Relaxed structures: Pm-3m SrHg(100) on Fm-3m NaCl(100)

5 cells of SrHg(100) on 5 of NaCl(100), with [01-2] along [01-3]; the film is strained by −0.6% and −0.6% in the plane and +0.6% along its normal. The learned potential PET-MAD placed the film on the substrate, for up to three pairs of terminations. DFT then relaxed up to 6 Å on each side of the interface, with the rest of the substrate held and the rest of the film rigid, and the same atoms of each slab alone.

The interface (35 Cl, 15 Hg, 35 Na and 15 Sr atoms), relaxed in r2SCAN+rVV10:
100
Lattice="3.9255 7.8509 0 -7.8509 3.9255 0 0 0 43.2" pbc="T T F"
Cl -1.96 1.96 6.746
Cl -5.885 5.886 6.746
Cl -1.96 5.886 6.746
Cl 1.966 5.886 6.746
Cl -1.96 9.811 6.746
Na -7.848 3.925 6.852
Na -3.922 3.925 6.852
Na 0.003 3.924 6.852
Na -3.922 7.85 6.852
Na 0.003 7.85 6.852
Na -1.952 1.968 9.56
Cl -7.848 3.925 9.591
Cl -3.923 3.925 9.591
Cl 0.002 3.925 9.591
Na -5.877 5.893 9.56
Na -1.952 5.893 9.56
Na 1.974 5.893 9.56
Cl -3.923 7.85 9.591
Cl 0.003 7.85 9.591
Na -1.952 9.819 9.56
Na 0 0 12.358
Cl -1.963 1.963 12.358
Na -3.926 3.925 12.358
Na 0 3.925 12.358
Cl -5.888 5.888 12.358
Cl -1.963 5.888 12.358
Cl 1.963 5.888 12.358
Na -3.925 7.851 12.358
Na 0 7.851 12.358
Cl -1.963 9.814 12.358
Cl 0 0 15.134
Na -1.963 1.963 15.134
Cl -3.926 3.925 15.134
Cl 0 3.925 15.134
Na -5.888 5.888 15.134
Na -1.963 5.888 15.134
Na 1.963 5.888 15.134
Cl -3.925 7.851 15.134
Cl 0 7.851 15.134
Na -1.963 9.814 15.134
Na 0 0 17.91
Cl -1.963 1.963 17.91
Na -3.926 3.925 17.91
Na 0 3.925 17.91
Cl -5.888 5.888 17.91
Cl -1.963 5.888 17.91
Cl 1.963 5.888 17.91
Na -3.925 7.851 17.91
Na 0 7.851 17.91
Cl -1.963 9.814 17.91
Na -1.968 1.977 20.702
Cl -7.85 3.925 20.69
Cl -3.94 3.921 20.675
Cl 0.008 3.914 20.668
Na -5.877 5.894 20.699
Na -1.961 5.885 20.692
Na 1.948 5.888 20.694
Cl -3.93 7.867 20.666
Cl 0.01 7.86 20.672
Na -1.956 9.805 20.698
Na -3.966 3.938 23.439
Na 0 3.9 23.415
Cl -1.964 5.883 23.418
Na 3.923 7.85 23.399
Na -3.916 7.883 23.395
Na 0.034 7.851 23.427
Cl -1.968 2.016 23.523
Cl -5.847 5.907 23.519
Cl 1.916 5.885 23.512
Cl -1.951 9.769 23.537
Sr -2.262 3.212 26.899
Sr 0.886 5.689 26.886
Sr -4.753 6.336 26.906
Sr -1.628 8.843 26.873
Sr 0.021 0.146 27.192
Hg -1.932 6.029 28.701
Hg 0.438 2.957 28.802
Hg -5.009 3.64 28.786
Hg 1.123 8.397 28.78
Hg -4.31 9.101 28.815
Sr -2.317 3.284 30.803
Sr 0.801 5.649 30.805
Sr -4.678 6.4 30.806
Sr -1.56 8.765 30.804
Sr 0.023 0.137 30.857
Hg 0.416 2.885 32.855
Hg -5.08 3.67 32.855
Hg -1.939 6.025 32.855
Hg 1.201 8.38 32.855
Hg -4.295 9.165 32.855
Sr 0.023 0.131 34.808
Sr -2.332 3.271 34.808
Sr 0.808 5.626 34.808
Sr -4.688 6.412 34.808
Sr -1.547 8.767 34.808
Hg 0.412 2.873 36.702
Hg -5.084 3.659 36.702
Hg -1.944 6.014 36.702
Hg 1.197 8.369 36.702
Hg -4.299 9.154 36.702

The strained slab of Pm-3m SrHg(100) alone (15 Hg and 15 Sr atoms), relaxed in r2SCAN+rVV10:
30
Lattice="3.9255 7.8509 0 -7.8509 3.9255 0 0 0 23.04" pbc="T T F"
Sr 0.02 0.139 6.654
Sr -2.335 3.28 6.654
Sr 0.805 5.635 6.654
Sr -4.69 6.42 6.654
Sr -1.55 8.775 6.654
Hg 0.412 2.888 8.496
Hg -5.083 3.673 8.496
Hg -1.943 6.028 8.496
Hg 1.198 8.383 8.496
Hg -4.298 9.168 8.496
Sr 0.02 0.14 10.515
Sr -2.335 3.28 10.515
Sr 0.805 5.635 10.515
Sr -4.691 6.421 10.515
Sr -1.55 8.776 10.515
Hg 0.412 2.889 12.535
Hg -5.084 3.674 12.535
Hg -1.944 6.029 12.535
Hg 1.197 8.384 12.535
Hg -4.299 9.169 12.535
Sr 0.019 0.135 14.488
Sr -2.337 3.275 14.488
Sr 0.804 5.631 14.488
Sr -4.692 6.416 14.488
Sr -1.552 8.771 14.488
Hg 0.407 2.877 16.382
Hg -5.089 3.663 16.382
Hg -1.948 6.018 16.382
Hg 1.192 8.373 16.382
Hg -4.304 9.158 16.382

The interface (35 Cl, 15 Hg, 35 Na and 15 Sr atoms), relaxed in r2SCAN+rVV10:
100
Lattice="3.9255 7.8509 0 -7.8509 3.9255 0 0 0 43.2" pbc="T T F"
Cl -1.96 1.96 6.847
Cl -5.885 5.886 6.847
Cl -1.96 5.886 6.847
Cl 1.966 5.886 6.847
Cl -1.96 9.811 6.847
Na -7.848 3.925 6.953
Na -3.922 3.925 6.953
Na 0.003 3.924 6.953
Na -3.922 7.85 6.953
Na 0.003 7.85 6.953
Na -1.952 1.968 9.661
Cl -7.848 3.925 9.692
Cl -3.923 3.925 9.692
Cl 0.002 3.925 9.692
Na -5.877 5.893 9.661
Na -1.952 5.893 9.661
Na 1.974 5.893 9.661
Cl -3.923 7.85 9.692
Cl 0.003 7.85 9.692
Na -1.952 9.819 9.661
Na 0 0 12.459
Cl -1.963 1.963 12.459
Na -3.926 3.925 12.459
Na 0 3.925 12.459
Cl -5.888 5.888 12.459
Cl -1.963 5.888 12.459
Cl 1.963 5.888 12.459
Na -3.925 7.851 12.459
Na 0 7.851 12.459
Cl -1.963 9.814 12.459
Cl 0 0 15.235
Na -1.963 1.963 15.235
Cl -3.926 3.925 15.235
Cl 0 3.925 15.235
Na -5.888 5.888 15.235
Na -1.963 5.888 15.235
Na 1.963 5.888 15.235
Cl -3.925 7.851 15.235
Cl 0 7.851 15.235
Na -1.963 9.814 15.235
Na 0 0 18.011
Cl -1.963 1.963 18.011
Na -3.926 3.925 18.011
Na 0 3.925 18.011
Cl -5.888 5.888 18.011
Cl -1.963 5.888 18.011
Cl 1.963 5.888 18.011
Na -3.925 7.851 18.011
Na 0 7.851 18.011
Cl -1.963 9.814 18.011
Cl -0.005 0.003 20.808
Na -1.963 1.969 20.824
Cl -3.924 3.934 20.803
Cl 0.002 3.929 20.807
Na -5.895 5.887 20.791
Na -1.957 5.89 20.785
Na 1.956 5.898 20.797
Cl -3.928 7.856 20.786
Cl -0.004 7.861 20.804
Na -1.962 9.826 20.791
Na -3.932 7.861 23.51
Cl -1.967 1.974 23.642
Na -3.915 3.947 23.57
Na 0.004 3.926 23.58
Cl -5.89 5.893 23.591
Cl -1.963 5.903 23.58
Cl 1.95 5.897 23.604
Na -0.017 7.878 23.571
Na 3.907 7.851 23.584
Cl -1.97 9.831 23.591
Hg 0.805 1.712 26.573
Hg -4.824 2.532 26.588
Hg -1.572 4.939 26.573
Hg 1.518 7.156 26.591
Hg -3.95 8.025 26.752
Sr -1.996 2.125 28.294
Sr 1.118 4.479 28.49
Sr -4.353 5.242 28.476
Sr -1.191 7.616 28.502
Sr -3.566 10.787 28.511
Hg 0.732 1.746 30.537
Hg -4.718 2.508 30.533
Hg -1.62 4.849 30.537
Hg 1.546 7.251 30.534
Hg -3.964 8.011 30.502
Sr -1.998 2.126 32.514
Sr 1.143 4.481 32.514
Sr -4.353 5.266 32.514
Sr -1.213 7.621 32.514
Sr -3.568 10.762 32.514
Hg 0.748 1.734 34.549
Hg -4.748 2.519 34.549
Hg -1.608 4.874 34.549
Hg 1.533 7.23 34.549
Hg -3.963 8.015 34.549
Sr -1.998 2.123 36.421
Sr 1.142 4.478 36.421
Sr -4.354 5.263 36.421
Sr -1.213 7.619 36.421
Sr -3.569 10.759 36.421

The strained slab of Pm-3m SrHg(100) alone (15 Hg and 15 Sr atoms), relaxed in r2SCAN+rVV10:
30
Lattice="3.9255 7.8509 0 -7.8509 3.9255 0 0 0 23.04" pbc="T T F"
Hg 0.746 1.741 6.596
Hg -4.749 2.526 6.596
Hg -1.609 4.881 6.596
Hg 1.532 7.236 6.596
Hg -3.964 8.021 6.596
Sr -2.001 2.134 8.446
Sr 1.14 4.489 8.446
Sr -4.356 5.274 8.446
Sr -1.216 7.63 8.446
Sr -3.571 10.77 8.446
Hg 0.748 1.742 10.486
Hg -4.748 2.527 10.486
Hg -1.608 4.883 10.486
Hg 1.533 7.238 10.486
Hg -3.963 8.023 10.486
Sr -2 2.135 12.477
Sr 1.141 4.49 12.477
Sr -4.355 5.276 12.477
Sr -1.215 7.631 12.477
Sr -3.57 10.771 12.477
Hg 0.745 1.743 14.511
Hg -4.75 2.529 14.511
Hg -1.61 4.884 14.511
Hg 1.531 7.239 14.511
Hg -3.965 8.024 14.511
Sr -2 2.132 16.384
Sr 1.14 4.488 16.384
Sr -4.356 5.273 16.384
Sr -1.215 7.628 16.384
Sr -3.571 10.768 16.384
